Relaxed structures: Pm-3m CoGa(110) on P63/mmc Mg(10-10)

10 cells of CoGa(110) on 7 of Mg(10-10), with [1-10] along [2-423]; the film is strained by +3.0% and −1.7% in the plane and −0.1% along its normal. The learned potential PET-MAD placed the film on the substrate, for up to three pairs of terminations. DFT then relaxed up to 6 Å on each side of the interface, with the rest of the substrate held and the rest of the film rigid, and the same atoms of each slab alone.

The interface (60 Co, 60 Ga and 70 Mg atoms), relaxed in r2SCAN+rVV10:
190
Lattice="-6.2835 5.2365 0 -9.4253 -10.473 0 0 0 38.4" pbc="T T F"
Mg -12.571 -6.548 7.337
Mg -9.429 -6.548 7.337
Mg -6.287 -6.548 7.337
Mg -9.429 -1.312 7.337
Mg -6.287 -1.312 7.337
Mg -3.146 -1.312 7.337
Mg -6.287 3.925 7.337
Mg -14.142 -3.93 8.101
Mg -11 -3.93 8.101
Mg -7.858 -3.93 8.101
Mg -4.717 -3.93 8.101
Mg -7.858 1.307 8.101
Mg -4.717 1.307 8.101
Mg -1.575 1.307 8.101
Mg -10.999 -6.547 10.028
Mg -7.857 -6.547 10.028
Mg -10.999 -1.31 10.028
Mg -7.857 -1.31 10.028
Mg -4.716 -1.31 10.028
Mg -1.574 -1.31 10.028
Mg -4.716 3.926 10.028
Mg -9.427 -9.163 10.88
Mg -12.569 -3.927 10.88
Mg -9.427 -3.927 10.88
Mg -6.285 -3.927 10.88
Mg -9.427 1.31 10.88
Mg -6.285 1.31 10.88
Mg -3.144 1.31 10.88
Mg -12.567 -6.546 12.734
Mg -9.425 -6.546 12.734
Mg -6.284 -6.546 12.734
Mg -9.425 -1.309 12.734
Mg -6.284 -1.309 12.734
Mg -3.142 -1.309 12.734
Mg -6.284 3.927 12.734
Mg -14.138 -3.927 13.64
Mg -10.996 -3.927 13.64
Mg -7.854 -3.927 13.64
Mg -4.713 -3.927 13.64
Mg -7.854 1.309 13.64
Mg -4.713 1.309 13.64
Mg -1.571 1.309 13.64
Mg -10.969 -6.532 15.515
Mg -7.852 -6.544 15.518
Mg -11.015 -1.32 15.516
Mg -7.852 -1.299 15.636
Mg -4.737 -1.305 15.559
Mg -1.542 -1.31 15.556
Mg -4.709 3.922 15.63
Mg -9.464 1.324 16.201
Mg -3.096 1.302 16.2
Mg -9.399 -9.127 16.25
Mg -6.305 -3.965 16.252
Mg -12.578 -3.936 16.265
Mg -9.411 -3.912 16.27
Mg -6.28 1.315 16.344
Mg -3.132 -1.279 18.334
Mg -12.368 -6.653 18.361
Mg -6.344 -6.596 18.412
Mg -9.352 -6.444 18.415
Mg -9.623 -1.153 18.374
Mg -6.187 -1.109 18.567
Mg -6.366 3.78 18.57
Mg -10.909 -9.188 18.741
Mg -11.004 -3.904 18.745
Mg -4.784 -3.84 18.74
Mg -14.185 -4.167 18.849
Mg -4.47 1.303 18.785
Mg -8.084 1.369 18.787
Mg -7.793 -3.637 18.85
Ga -7.833 -6.514 20.89
Co -10.429 -6.224 20.924
Ga -4.034 -2.343 20.938
Co -11.514 -1.569 20.915
Ga -2.202 -0.216 20.938
Co -9.666 0.524 20.916
Co -2.857 2.156 20.915
Ga -9.674 -8.514 21.006
Ga -12.909 -5.932 20.957
Ga -5.989 -4.517 21.011
Co -6.546 -2.177 20.971
Ga -9.03 -1.86 20.959
Co -4.704 -0.015 20.969
Ga -7.157 0.237 20.993
Ga -5.36 2.445 20.995
Co -7.814 2.694 20.967
Co -5.972 4.856 20.971
Co -8.512 -4.218 21.146
Co -13.424 -3.574 21.133
Ga -10.965 -3.895 21.226
Ga -11.306 -7.296 22.937
Ga -10.637 -0.498 22.936
Ga -3.755 1.083 22.931
Ga -8.762 1.597 22.931
Co -8.764 -7.544 23.038
Co -6.894 -5.487 23.041
Ga -9.437 -5.244 23.025
Ga -14.445 -4.671 22.997
Co -4.98 -3.391 23.01
Ga -7.494 -3.12 23.002
Ga -12.505 -2.55 23.021
Co -3.117 -1.278 23.003
Ga -5.627 -1.038 22.956
Co -8.133 -0.763 23.02
Co -1.252 0.834 23.009
Co -6.259 1.34 23.015
Co -4.385 3.444 23.02
Ga -6.89 3.717 22.956
Co -11.953 -4.965 23.095
Co -9.988 -2.827 23.097
Ga -9.723 -8.608 24.995
Ga -7.829 -6.515 25.018
Co -10.358 -6.264 25.008
Ga -12.875 -6.004 25.022
Ga -5.935 -4.422 24.996
Co -8.451 -4.159 25.012
Ga -10.971 -3.897 25.021
Co -13.491 -3.634 25.01
Ga -4.051 -2.326 24.99
Co -6.557 -2.062 24.998
Ga -9.066 -1.789 25.023
Co -11.584 -1.529 25.007
Ga -2.181 -0.231 24.99
Co -4.687 0.031 24.982
Ga -7.198 0.294 24.994
Co -9.708 0.56 24.981
Co -2.808 2.12 24.981
Ga -5.319 2.386 24.994
Co -7.829 2.649 24.982
Co -5.958 4.743 24.996
Co -8.772 -7.562 26.987
Ga -11.284 -7.3 27.009
Co -6.886 -5.468 26.987
Ga -9.399 -5.205 27.009
Co -11.913 -4.944 26.987
Ga -14.426 -4.682 27.009
Co -5.001 -3.373 26.987
Ga -7.514 -3.111 27.009
Co -10.028 -2.85 26.987
Ga -12.541 -2.587 27.009
Co -3.116 -1.279 26.987
Ga -5.629 -1.016 27.009
Co -8.143 -0.755 26.987
Ga -10.656 -0.492 27.009
Co -1.231 0.816 26.987
Ga -3.744 1.079 27.009
Co -6.258 1.34 26.987
Ga -8.771 1.602 27.009
Co -4.373 3.434 26.987
Ga -6.886 3.697 27.009
Ga -9.714 -8.609 28.995
Ga -7.829 -6.515 28.995
Co -10.343 -6.254 28.963
Ga -12.856 -5.991 28.995
Ga -5.944 -4.42 28.995
Co -8.458 -4.159 28.963
Ga -10.971 -3.896 28.995
Co -13.485 -3.636 28.963
Ga -4.059 -2.325 28.995
Co -6.573 -2.065 28.963
Ga -9.086 -1.802 28.995
Co -11.6 -1.541 28.963
Ga -2.174 -0.231 28.995
Co -4.688 0.03 28.963
Ga -7.201 0.293 28.995
Co -9.715 0.554 28.963
Co -2.803 2.124 28.963
Ga -5.316 2.387 28.995
Co -7.83 2.648 28.963
Co -5.944 4.743 28.963
Co -8.769 -7.564 30.881
Co -6.884 -5.47 30.881
Co -11.911 -4.946 30.881
Co -4.999 -3.375 30.881
Co -10.025 -2.852 30.881
Co -3.114 -1.281 30.881
Co -8.14 -0.757 30.881
Co -1.229 0.814 30.881
Co -6.255 1.337 30.881
Co -4.37 3.432 30.881
Ga -11.283 -7.302 31.153
Ga -9.398 -5.207 31.153
Ga -14.425 -4.684 31.153
Ga -7.513 -3.113 31.153
Ga -12.54 -2.589 31.153
Ga -5.628 -1.018 31.153
Ga -10.655 -0.495 31.153
Ga -3.743 1.076 31.153
Ga -8.77 1.6 31.153
Ga -6.885 3.695 31.153

The strained slab of Pm-3m CoGa(110) alone (60 Co and 60 Ga atoms), relaxed in r2SCAN+rVV10:
120
Lattice="-6.2835 5.2365 0 -9.4253 -10.473 0 0 0 24" pbc="T T F"
Ga -7.825 -6.515 6.85
Ga -9.707 -8.61 6.856
Ga -12.851 -5.992 6.852
Ga -5.938 -4.422 6.852
Ga -10.965 -3.897 6.85
Ga -4.054 -2.328 6.852
Ga -9.082 -1.803 6.852
Ga -2.168 -0.232 6.851
Ga -7.194 0.291 6.852
Ga -5.311 2.385 6.852
Co -10.338 -6.255 7.122
Co -8.452 -4.159 7.123
Co -13.478 -3.636 7.124
Co -6.568 -2.067 7.123
Co -11.596 -1.543 7.122
Co -4.68 0.028 7.123
Co -9.708 0.552 7.122
Co -2.798 2.123 7.124
Co -7.823 2.646 7.123
Co -5.94 4.74 7.122
Co -8.771 -7.564 9.042
Ga -11.283 -7.301 9.009
Co -6.885 -5.47 9.043
Ga -9.398 -5.206 9.01
Co -11.912 -4.945 9.043
Ga -14.424 -4.683 9.009
Co -5 -3.375 9.043
Ga -7.513 -3.113 9.011
Co -10.027 -2.851 9.044
Ga -12.54 -2.588 9.011
Co -3.114 -1.281 9.043
Ga -5.628 -1.018 9.01
Co -8.142 -0.757 9.043
Ga -10.654 -0.494 9.009
Co -1.229 0.815 9.043
Ga -3.742 1.077 9.011
Co -6.256 1.336 9.044
Ga -8.769 1.601 9.01
Co -4.372 3.432 9.043
Ga -6.885 3.696 9.01
Ga -9.712 -8.611 10.996
Ga -7.828 -6.516 10.996
Co -10.341 -6.255 11.018
Ga -12.854 -5.992 10.996
Ga -5.942 -4.422 10.996
Co -8.456 -4.16 11.019
Ga -10.969 -3.898 10.997
Co -13.483 -3.636 11.018
Ga -4.056 -2.327 10.996
Co -6.571 -2.065 11.018
Ga -9.084 -1.804 10.996
Co -11.597 -1.542 11.018
Ga -2.171 -0.232 10.996
Co -4.684 0.028 11.018
Ga -7.201 0.291 10.997
Co -9.713 0.553 11.018
Co -2.8 2.124 11.018
Ga -5.313 2.385 10.996
Co -7.827 2.648 11.018
Co -5.942 4.742 11.018
Co -8.769 -7.565 12.985
Ga -11.282 -7.302 13.006
Co -6.884 -5.47 12.985
Ga -9.397 -5.208 13.006
Co -11.911 -4.947 12.985
Ga -14.424 -4.684 13.006
Co -4.999 -3.376 12.985
Ga -7.512 -3.113 13.006
Co -10.026 -2.852 12.985
Ga -12.539 -2.59 13.006
Co -3.114 -1.281 12.985
Ga -5.627 -1.019 13.006
Co -8.141 -0.757 12.985
Ga -10.654 -0.495 13.006
Co -1.229 0.814 12.985
Ga -3.742 1.076 13.006
Co -6.256 1.337 12.985
Ga -8.769 1.6 13.006
Co -4.371 3.432 12.985
Ga -6.884 3.694 13.006
Ga -9.712 -8.612 14.993
Ga -7.827 -6.517 14.993
Co -10.341 -6.256 14.96
Ga -12.854 -5.993 14.993
Ga -5.942 -4.423 14.993
Co -8.456 -4.162 14.96
Ga -10.969 -3.899 14.993
Co -13.482 -3.638 14.96
Ga -4.057 -2.328 14.993
Co -6.571 -2.067 14.96
Ga -9.083 -1.804 14.993
Co -11.597 -1.544 14.96
Ga -2.172 -0.233 14.993
Co -4.686 0.027 14.96
Ga -7.198 0.29 14.993
Co -9.712 0.551 14.96
Co -2.801 2.122 14.96
Ga -5.313 2.385 14.993
Co -7.827 2.646 14.96
Co -5.942 4.74 14.96
Co -8.767 -7.567 16.879
Co -6.881 -5.472 16.879
Co -11.908 -4.949 16.879
Co -4.997 -3.378 16.879
Co -10.023 -2.854 16.879
Co -3.111 -1.283 16.879
Co -8.138 -0.76 16.879
Co -1.226 0.811 16.879
Co -6.253 1.335 16.879
Co -4.368 3.43 16.879
Ga -11.281 -7.304 17.15
Ga -9.396 -5.21 17.15
Ga -14.423 -4.686 17.15
Ga -7.511 -3.115 17.15
Ga -12.538 -2.592 17.15
Ga -5.626 -1.021 17.15
Ga -10.653 -0.497 17.15
Ga -3.741 1.074 17.15
Ga -8.768 1.598 17.15
Ga -6.883 3.692 17.15
